Relaxed structures from a DFT study of Co(CO)3(NO) adsorbed on Si-terminated CoSi2(111) precovered with 16.1 Si per nm²

They can include metastable forms and reference structures, such as a clean host or a free molecule. Learned potentials proposed many of the starting structures, and made any amorphous part.

A slab (C3Co37NO4Si90), relaxed in rev-vdW-DF2 with the first 54 atoms held:
135
Lattice="11.3475 0 0 -5.6737 9.8272 0 0 0 30" pbc="T T F"
Si 0 2.184 6
Si 3.783 2.184 6
Si 7.565 2.184 6
Si -1.891 5.46 6
Si 1.891 5.46 6
Si 5.674 5.46 6
Si -3.782 8.735 6
Si 0 8.735 6
Si 3.783 8.735 6
Co 1.891 1.092 6.772
Co 5.674 1.092 6.772
Co 9.456 1.092 6.772
Co 0 4.368 6.772
Co 3.783 4.368 6.772
Co 7.565 4.368 6.772
Co -1.891 7.643 6.772
Co 1.891 7.643 6.772
Co 5.674 7.643 6.772
Si 0 0 7.544
Si 3.783 0 7.544
Si 7.565 0 7.544
Si -1.891 3.276 7.544
Si 1.891 3.276 7.544
Si 5.674 3.276 7.544
Si -3.783 6.552 7.544
Si 0 6.552 7.544
Si 3.783 6.552 7.544
Si 1.891 1.092 9.088
Si 5.674 1.092 9.088
Si 9.456 1.092 9.088
Si 0 4.368 9.088
Si 3.783 4.368 9.088
Si 7.565 4.368 9.088
Si -1.891 7.643 9.088
Si 1.891 7.643 9.088
Si 5.674 7.643 9.088
Co 0 0 9.861
Co 3.783 0 9.861
Co 7.565 0 9.861
Co -1.891 3.276 9.861
Co 1.891 3.276 9.861
Co 5.674 3.276 9.861
Co -3.783 6.552 9.861
Co 0 6.552 9.861
Co 3.783 6.552 9.861
Si 0 2.184 10.633
Si 3.783 2.184 10.633
Si 7.565 2.184 10.633
Si -1.891 5.46 10.633
Si 1.891 5.46 10.633
Si 5.674 5.46 10.633
Si -3.782 8.735 10.633
Si 0 8.735 10.633
Si 3.783 8.735 10.633
Si -1.86 3.26 12.183
Si 1.915 3.268 12.186
Si 5.69 3.261 12.174
Si -3.757 6.538 12.178
Si 0.04 6.538 12.186
Si 3.789 6.539 12.183
Si -5.653 9.818 12.182
Si -1.864 9.814 12.18
Si 1.917 9.803 12.183
Co 7.587 2.161 12.924
Co -1.85 5.448 12.937
Co 5.676 5.454 12.932
Co -3.761 8.725 12.943
Co 0.021 2.179 12.963
Co 3.801 2.175 12.954
Co 1.909 5.444 12.997
Co 0.03 8.721 12.95
Co 3.798 8.722 12.957
Si 7.577 4.366 13.636
Si 1.908 1.08 13.709
Si 5.683 1.078 13.703
Si 9.477 1.077 13.712
Si 3.794 4.357 13.742
Si -1.871 7.638 13.697
Si 1.91 7.63 13.747
Si 5.69 7.64 13.703
Si 0.023 4.356 13.756
Si 3.771 2.169 15.245
Si 7.571 2.163 15.188
Si -1.847 5.478 15.221
Si 5.654 5.489 15.215
Si -3.765 8.732 15.241
Si 0.014 8.714 15.242
Si 0.037 2.165 15.256
Si 1.904 5.44 15.312
Si 3.802 8.717 15.25
Co 7.554 4.396 15.934
Co -1.868 7.636 16.045
Co 1.897 1.081 16.064
Co 5.679 1.094 16.067
Co 9.455 1.092 16.084
Co 3.809 4.351 16.122
Co 1.908 7.651 16.119
Co 5.678 7.65 16.057
Co -0.002 4.338 16.162
Si 5.713 3.279 16.599
Si 9.414 3.291 16.557
Si 7.563 0.006 16.691
Si -3.772 6.57 16.723
Si 1.919 3.255 16.841
Si 0.01 6.545 16.825
Si 3.806 6.535 16.832
Si -5.66 9.82 16.791
Si -1.89 9.81 16.77
Si 7.671 4.395 18.175
Si 5.727 0.914 18.367
Si 1.948 1.015 18.387
Si 9.514 0.961 18.402
Si -1.844 7.581 18.364
Si 5.755 7.587 18.379
Si 4.013 4.227 18.514
Si 0.092 4.305 18.525
Si 1.972 7.54 18.456
Si 9.448 3.174 19.264
Si 6.2 3 19.381
Si 2.042 3.181 19.426
Si 3.91 6.447 19.427
Si -3.699 6.469 19.403
Si 0.045 6.505 19.448
Si -5.586 9.737 19.445
Si -1.848 9.722 19.425
Si 1.969 9.711 19.453
N 7.403 2.433 20.566
O 8.611 3.212 20.767
Co 7.339 0.772 21.575
C 1.61 8.902 21.992
C 5.755 1.194 22.295
O 1.591 7.793 22.315
C 8.855 1.096 22.502
O 4.761 1.49 22.795
O 9.802 1.254 23.132

A slab (C3Co37NO4Si90), relaxed in rev-vdW-DF2 with the first 54 atoms held:
135
Lattice="11.3475 0 0 -5.6737 9.8272 0 0 0 30" pbc="T T F"
Si 0 2.184 6
Si 3.783 2.184 6
Si 7.565 2.184 6
Si -1.891 5.46 6
Si 1.891 5.46 6
Si 5.674 5.46 6
Si -3.782 8.735 6
Si 0 8.735 6
Si 3.783 8.735 6
Co 1.891 1.092 6.772
Co 5.674 1.092 6.772
Co 9.456 1.092 6.772
Co 0 4.368 6.772
Co 3.783 4.368 6.772
Co 7.565 4.368 6.772
Co -1.891 7.643 6.772
Co 1.891 7.643 6.772
Co 5.674 7.643 6.772
Si 0 0 7.544
Si 3.783 0 7.544
Si 7.565 0 7.544
Si -1.891 3.276 7.544
Si 1.891 3.276 7.544
Si 5.674 3.276 7.544
Si -3.783 6.552 7.544
Si 0 6.552 7.544
Si 3.783 6.552 7.544
Si 1.891 1.092 9.088
Si 5.674 1.092 9.088
Si 9.456 1.092 9.088
Si 0 4.368 9.088
Si 3.783 4.368 9.088
Si 7.565 4.368 9.088
Si -1.891 7.643 9.088
Si 1.891 7.643 9.088
Si 5.674 7.643 9.088
Co 0 0 9.861
Co 3.783 0 9.861
Co 7.565 0 9.861
Co -1.891 3.276 9.861
Co 1.891 3.276 9.861
Co 5.674 3.276 9.861
Co -3.783 6.552 9.861
Co 0 6.552 9.861
Co 3.783 6.552 9.861
Si 0 2.184 10.633
Si 3.783 2.184 10.633
Si 7.565 2.184 10.633
Si -1.891 5.46 10.633
Si 1.891 5.46 10.633
Si 5.674 5.46 10.633
Si -3.782 8.735 10.633
Si 0 8.735 10.633
Si 3.783 8.735 10.633
Si -1.868 3.269 12.186
Si 1.907 3.262 12.174
Si 5.705 3.261 12.183
Si -3.743 6.539 12.185
Si 0.006 6.539 12.183
Si 3.808 6.539 12.178
Si -5.646 9.815 12.18
Si -1.865 9.804 12.183
Si 1.912 9.818 12.182
Co 3.805 2.161 12.924
Co 5.715 5.448 12.937
Co 1.894 5.455 12.932
Co 3.804 8.725 12.943
Co 0.019 2.176 12.953
Co 7.585 2.179 12.963
Co -1.874 5.445 12.997
Co -3.752 8.722 12.951
Co 0.015 8.722 12.957
Si 3.795 4.367 13.637
Si 1.901 1.079 13.703
Si 5.694 1.078 13.713
Si 9.473 1.081 13.709
Si 0.011 4.358 13.741
Si -1.873 7.63 13.747
Si 1.907 7.64 13.703
Si 5.694 7.638 13.697
Si 7.588 4.357 13.756
Si -0.012 2.17 15.245
Si 3.788 2.164 15.188
Si 1.871 5.49 15.215
Si 5.718 5.479 15.221
Si -3.769 8.715 15.243
Si 3.799 8.732 15.24
Si 7.601 2.165 15.256
Si -1.879 5.442 15.311
Si 0.02 8.718 15.251
Co 3.771 4.397 15.935
Co 5.697 7.637 16.045
Co 1.896 1.095 16.067
Co 5.672 1.093 16.085
Co 9.461 1.081 16.063
Co 0.025 4.353 16.118
Co -1.874 7.653 16.121
Co 1.895 7.651 16.058
Co 7.563 4.339 16.162
Si 1.929 3.281 16.599
Si 5.631 3.292 16.557
Si 3.78 0.008 16.693
Si 3.793 6.571 16.723
Si -1.862 3.256 16.84
Si -3.772 6.545 16.826
Si 0.023 6.535 16.832
Si 1.905 9.821 16.791
Si 5.674 9.811 16.769
Si 3.893 4.397 18.175
Si 1.946 0.914 18.368
Si 5.733 0.962 18.403
Si 9.515 1.016 18.387
Si 1.974 7.588 18.38
Si 5.723 7.582 18.364
Si 0.233 4.228 18.509
Si 7.66 4.306 18.524
Si -1.808 7.542 18.458
Si 5.67 3.175 19.264
Si 2.424 2.999 19.378
Si -1.738 3.182 19.425
Si 0.13 6.446 19.427
Si -3.736 6.506 19.448
Si 3.868 6.471 19.404
Si 1.982 9.739 19.446
Si 5.719 9.723 19.425
Si -1.81 9.713 19.457
N 3.627 2.432 20.562
O 4.834 3.209 20.768
Co 3.547 0.776 21.578
C -2.205 8.907 21.999
C 1.965 1.221 22.291
O -2.24 7.799 22.325
C 5.057 1.093 22.515
O 0.975 1.54 22.784
O 5.999 1.25 23.154

A slab (C3Co37NO4Si90), relaxed in rev-vdW-DF2 with the first 54 atoms held:
135
Lattice="11.3475 0 0 -5.6737 9.8272 0 0 0 30" pbc="T T F"
Si 0 2.184 6
Si 3.783 2.184 6
Si 7.565 2.184 6
Si -1.891 5.46 6
Si 1.891 5.46 6
Si 5.674 5.46 6
Si -3.782 8.735 6
Si 0 8.735 6
Si 3.783 8.735 6
Co 1.891 1.092 6.772
Co 5.674 1.092 6.772
Co 9.456 1.092 6.772
Co 0 4.368 6.772
Co 3.783 4.368 6.772
Co 7.565 4.368 6.772
Co -1.891 7.643 6.772
Co 1.891 7.643 6.772
Co 5.674 7.643 6.772
Si 0 0 7.544
Si 3.783 0 7.544
Si 7.565 0 7.544
Si -1.891 3.276 7.544
Si 1.891 3.276 7.544
Si 5.674 3.276 7.544
Si -3.783 6.552 7.544
Si 0 6.552 7.544
Si 3.783 6.552 7.544
Si 1.891 1.092 9.088
Si 5.674 1.092 9.088
Si 9.456 1.092 9.088
Si 0 4.368 9.088
Si 3.783 4.368 9.088
Si 7.565 4.368 9.088
Si -1.891 7.643 9.088
Si 1.891 7.643 9.088
Si 5.674 7.643 9.088
Co 0 0 9.861
Co 3.783 0 9.861
Co 7.565 0 9.861
Co -1.891 3.276 9.861
Co 1.891 3.276 9.861
Co 5.674 3.276 9.861
Co -3.783 6.552 9.861
Co 0 6.552 9.861
Co 3.783 6.552 9.861
Si 0 2.184 10.633
Si 3.783 2.184 10.633
Si 7.565 2.184 10.633
Si -1.891 5.46 10.633
Si 1.891 5.46 10.633
Si 5.674 5.46 10.633
Si -3.782 8.735 10.633
Si 0 8.735 10.633
Si 3.783 8.735 10.633
Si 7.579 0.002 12.182
Si 5.702 3.237 12.183
Si -1.863 3.259 12.184
Si 1.912 3.258 12.181
Si -3.753 6.53 12.182
Si 0.022 6.537 12.183
Si 3.804 6.533 12.181
Si -5.646 9.825 12.179
Si -1.855 9.825 12.181
Co 1.914 5.445 12.948
Co 5.698 5.415 12.926
Co -3.744 8.735 12.924
Co 3.79 8.74 12.924
Co 0.021 2.166 12.97
Co 3.798 2.171 12.966
Co 7.597 2.175 12.985
Co -1.872 5.445 12.96
Co 0.022 8.729 12.951
Si 5.69 7.629 13.6
Si 1.912 1.088 13.736
Si 5.692 1.088 13.726
Si 9.473 1.091 13.749
Si 3.794 4.349 13.721
Si 0.018 4.356 13.714
Si 7.59 4.352 13.739
Si -1.863 7.636 13.708
Si 1.9 7.635 13.703
Si 1.886 5.437 15.241
Si 5.688 5.387 15.204
Si -3.736 8.749 15.199
Si 0.019 8.744 15.25
Si 3.758 8.751 15.2
Si 0.018 2.192 15.268
Si 3.787 2.178 15.275
Si 7.602 2.184 15.298
Si -1.851 5.441 15.254
Co 5.667 7.604 15.867
Co 1.894 1.068 16.13
Co 5.688 1.101 16.061
Co 0.017 4.357 16.073
Co 3.789 4.364 16.098
Co 7.589 4.377 16.138
Co -1.871 7.647 16.071
Co 1.897 7.638 16.056
Co 9.492 1.073 16.154
Si -3.792 6.574 16.548
Si 3.788 6.55 16.597
Si 5.688 9.755 16.599
Si 3.813 0.004 16.819
Si -1.869 3.273 16.833
Si 1.904 3.269 16.815
Si 5.687 3.285 16.827
Si 0.016 6.542 16.787
Si 1.897 9.821 16.81
Si 5.666 7.633 18.081
Si 5.733 1.131 18.386
Si 0.038 4.365 18.399
Si 3.817 4.426 18.445
Si 1.936 7.64 18.375
Si -1.796 7.704 18.393
Si 9.511 1.046 18.521
Si 1.989 1.085 18.474
Si 7.587 4.447 18.511
Si -3.817 6.807 19.275
Si -1.848 3.291 19.439
Si 1.936 3.298 19.446
Si 0.056 6.55 19.421
Si 3.902 6.665 19.392
Si -5.544 9.672 19.358
Si 1.893 9.806 19.434
Si 3.909 0.034 19.483
Si 5.7 3.297 19.454
O -4.156 7.789 20.686
N 5.984 8.565 20.758
Co 4.474 7.592 21.506
C 3.03 6.686 21.916
O 2.098 6.086 22.24
C 3.892 9.131 22.204
C 5.549 6.517 22.483
O 9.253 0.275 22.736
O 6.18 5.832 23.155

A slab (C3Co37NO4Si90), relaxed in rev-vdW-DF2 with the first 54 atoms held:
135
Lattice="11.3475 0 0 -5.6737 9.8272 0 0 0 30" pbc="T T F"
Si 0 2.184 6
Si 3.783 2.184 6
Si 7.565 2.184 6
Si -1.891 5.46 6
Si 1.891 5.46 6
Si 5.674 5.46 6
Si -3.782 8.735 6
Si 0 8.735 6
Si 3.783 8.735 6
Co 1.891 1.092 6.772
Co 5.674 1.092 6.772
Co 9.456 1.092 6.772
Co 0 4.368 6.772
Co 3.783 4.368 6.772
Co 7.565 4.368 6.772
Co -1.891 7.643 6.772
Co 1.891 7.643 6.772
Co 5.674 7.643 6.772
Si 0 0 7.544
Si 3.783 0 7.544
Si 7.565 0 7.544
Si -1.891 3.276 7.544
Si 1.891 3.276 7.544
Si 5.674 3.276 7.544
Si -3.783 6.552 7.544
Si 0 6.552 7.544
Si 3.783 6.552 7.544
Si 1.891 1.092 9.088
Si 5.674 1.092 9.088
Si 9.456 1.092 9.088
Si 0 4.368 9.088
Si 3.783 4.368 9.088
Si 7.565 4.368 9.088
Si -1.891 7.643 9.088
Si 1.891 7.643 9.088
Si 5.674 7.643 9.088
Co 0 0 9.861
Co 3.783 0 9.861
Co 7.565 0 9.861
Co -1.891 3.276 9.861
Co 1.891 3.276 9.861
Co 5.674 3.276 9.861
Co -3.783 6.552 9.861
Co 0 6.552 9.861
Co 3.783 6.552 9.861
Si 0 2.184 10.633
Si 3.783 2.184 10.633
Si 7.565 2.184 10.633
Si -1.891 5.46 10.633
Si 1.891 5.46 10.633
Si 5.674 5.46 10.633
Si -3.782 8.735 10.633
Si 0 8.735 10.633
Si 3.783 8.735 10.633
Si -1.843 3.271 12.183
Si 1.896 3.263 12.182
Si 5.701 3.266 12.181
Si -3.756 6.542 12.181
Si 0.02 6.521 12.181
Si 3.806 6.54 12.183
Si -5.645 9.811 12.184
Si -1.876 9.804 12.179
Si 1.924 9.812 12.182
Co 3.782 2.175 12.924
Co 7.615 2.185 12.926
Co 5.698 5.447 12.948
Co 0.02 8.702 12.924
Co 0.023 2.16 12.985
Co 1.908 5.444 12.951
Co -1.872 5.453 12.965
Co -3.756 8.726 12.969
Co 3.805 8.726 12.96
Si 5.694 1.085 13.6
Si 1.901 1.078 13.749
Si 9.482 1.078 13.739
Si 0.012 4.354 13.726
Si 3.794 4.364 13.702
Si 7.587 4.367 13.721
Si -1.877 7.628 13.736
Si 1.912 7.623 13.708
Si 5.693 7.634 13.713
Si 3.756 2.197 15.2
Si 7.634 2.208 15.204
Si 1.893 5.439 15.249
Si 5.691 5.476 15.241
Si 0.011 8.688 15.199
Si 0.018 2.151 15.298
Si -1.884 5.458 15.275
Si -3.781 8.715 15.268
Si 3.819 8.71 15.254
Co 5.704 1.117 15.867
Co 9.46 1.066 16.139
Co -0.001 4.35 16.061
Co 3.79 4.365 16.055
Co 7.571 4.363 16.098
Co 1.898 7.624 16.07
Co 5.691 7.634 16.073
Co -1.869 7.653 16.13
Co 1.926 1.07 16.153
Si 1.866 9.824 16.548
Si 3.852 0.023 16.598
Si 5.678 3.272 16.596
Si 1.899 3.274 16.81
Si 9.455 3.26 16.828
Si -3.771 6.544 16.815
Si 0.012 6.523 16.819
Si 3.798 6.542 16.787
Si -5.66 9.809 16.833
Si 5.679 1.105 18.08
Si -0.004 4.298 18.385
Si 3.808 4.332 18.375
Si 7.532 4.31 18.445
Si 1.887 7.532 18.392
Si 5.695 7.613 18.399
Si 9.399 1.034 18.512
Si 1.958 1.068 18.521
Si -1.837 7.564 18.474
Si 1.653 9.732 19.276
Si 5.636 3.117 19.391
Si 1.911 3.286 19.433
Si 3.812 6.505 19.421
Si 7.568 6.504 19.445
Si -1.692 9.794 19.358
Si 5.682 9.783 19.439
Si 9.451 3.244 19.455
Si 0.034 6.426 19.482
O 0.632 9.533 20.685
N 5.03 0.364 20.758
Co 5.121 2.159 21.505
C 5.192 3.864 21.912
C 3.496 1.904 22.202
O 5.252 4.972 22.232
C 6.584 1.758 22.488
O 2.496 1.696 22.733
O 7.487 1.548 23.166

A slab (C3Co37NO4Si90), relaxed in rev-vdW-DF2 with the first 54 atoms held:
135
Lattice="11.3475 0 0 -5.6737 9.8272 0 0 0 30" pbc="T T F"
Si 0 2.184 6
Si 3.783 2.184 6
Si 7.565 2.184 6
Si -1.891 5.46 6
Si 1.891 5.46 6
Si 5.674 5.46 6
Si -3.782 8.735 6
Si 0 8.735 6
Si 3.783 8.735 6
Co 1.891 1.092 6.772
Co 5.674 1.092 6.772
Co 9.456 1.092 6.772
Co 0 4.368 6.772
Co 3.783 4.368 6.772
Co 7.565 4.368 6.772
Co -1.891 7.643 6.772
Co 1.891 7.643 6.772
Co 5.674 7.643 6.772
Si 0 0 7.544
Si 3.783 0 7.544
Si 7.565 0 7.544
Si -1.891 3.276 7.544
Si 1.891 3.276 7.544
Si 5.674 3.276 7.544
Si -3.783 6.552 7.544
Si 0 6.552 7.544
Si 3.783 6.552 7.544
Si 1.891 1.092 9.088
Si 5.674 1.092 9.088
Si 9.456 1.092 9.088
Si 0 4.368 9.088
Si 3.783 4.368 9.088
Si 7.565 4.368 9.088
Si -1.891 7.643 9.088
Si 1.891 7.643 9.088
Si 5.674 7.643 9.088
Co 0 0 9.861
Co 3.783 0 9.861
Co 7.565 0 9.861
Co -1.891 3.276 9.861
Co 1.891 3.276 9.861
Co 5.674 3.276 9.861
Co -3.783 6.552 9.861
Co 0 6.552 9.861
Co 3.783 6.552 9.861
Si 0 2.184 10.633
Si 3.783 2.184 10.633
Si 7.565 2.184 10.633
Si -1.891 5.46 10.633
Si 1.891 5.46 10.633
Si 5.674 5.46 10.633
Si -3.782 8.735 10.633
Si 0 8.735 10.633
Si 3.783 8.735 10.633
Si -1.87 3.251 12.181
Si 1.917 3.26 12.181
Si 5.704 3.262 12.181
Si -3.765 6.54 12.178
Si 0.032 6.545 12.177
Si 3.82 6.553 12.184
Si -1.865 9.81 12.181
Si 1.922 9.811 12.187
Si 5.688 9.795 12.184
Co 0.014 2.149 12.939
Co 3.809 2.17 12.944
Co -1.876 5.448 12.92
Co 1.931 5.461 12.936
Co -3.767 8.717 12.949
Co 7.594 2.168 12.96
Co 5.699 5.452 12.953
Co 0.029 8.721 12.954
Co 3.796 8.726 13.001
Si 0.028 4.354 13.633
Si 1.914 1.077 13.696
Si 5.693 1.08 13.708
Si 3.807 4.354 13.703
Si 7.577 4.357 13.71
Si -1.875 7.64 13.693
Si 5.686 7.635 13.745
Si 9.469 1.076 13.759
Si 1.908 7.635 13.754
Si 0.025 2.132 15.223
Si 3.807 2.17 15.241
Si 5.683 5.45 15.247
Si -1.879 5.46 15.181
Si 1.957 5.462 15.221
Si -3.778 8.735 15.239
Si 0.029 8.751 15.247
Si 7.564 2.159 15.254
Si 3.782 8.729 15.319
Co 0.057 4.357 15.929
Co 1.906 1.076 16.046
Co -1.867 7.638 16.045
Co 5.696 1.091 16.065
Co 3.817 4.363 16.055
Co 7.596 4.367 16.081
Co 5.699 7.626 16.114
Co 9.462 1.106 16.169
Co 1.881 7.621 16.154
Si -1.835 3.303 16.558
Si -0.007 6.507 16.6
Si 1.931 3.258 16.717
Si -3.751 6.549 16.679
Si 3.799 0.003 16.764
Si 5.689 3.266 16.787
Si 3.787 6.537 16.839
Si -5.657 9.819 16.827
Si 1.886 9.813 16.849
Si 0.021 4.258 18.168
Si -1.997 7.671 18.346
Si 1.861 1.072 18.364
Si 5.628 1.077 18.389
Si 3.744 4.321 18.379
Si 7.481 4.368 18.401
Si 9.407 1.04 18.532
Si 1.733 7.523 18.537
Si 5.611 7.61 18.452
Si -1.91 3.333 19.273
Si 1.831 3.24 19.397
Si 5.607 3.239 19.443
Si -0.402 6.243 19.383
Si 3.701 6.484 19.44
Si 7.505 6.529 19.438
Si -1.946 9.826 19.412
Si 1.788 9.752 19.447
Si 5.666 9.796 19.445
N -1.501 5.486 20.567
O -1.44 4.05 20.766
Co -2.918 6.372 21.563
C 6.983 7.262 21.979
C -1.766 7.549 22.265
O 6.03 7.829 22.302
C 7.966 4.901 22.502
O -1.011 8.267 22.757
O 7.642 4.006 23.144
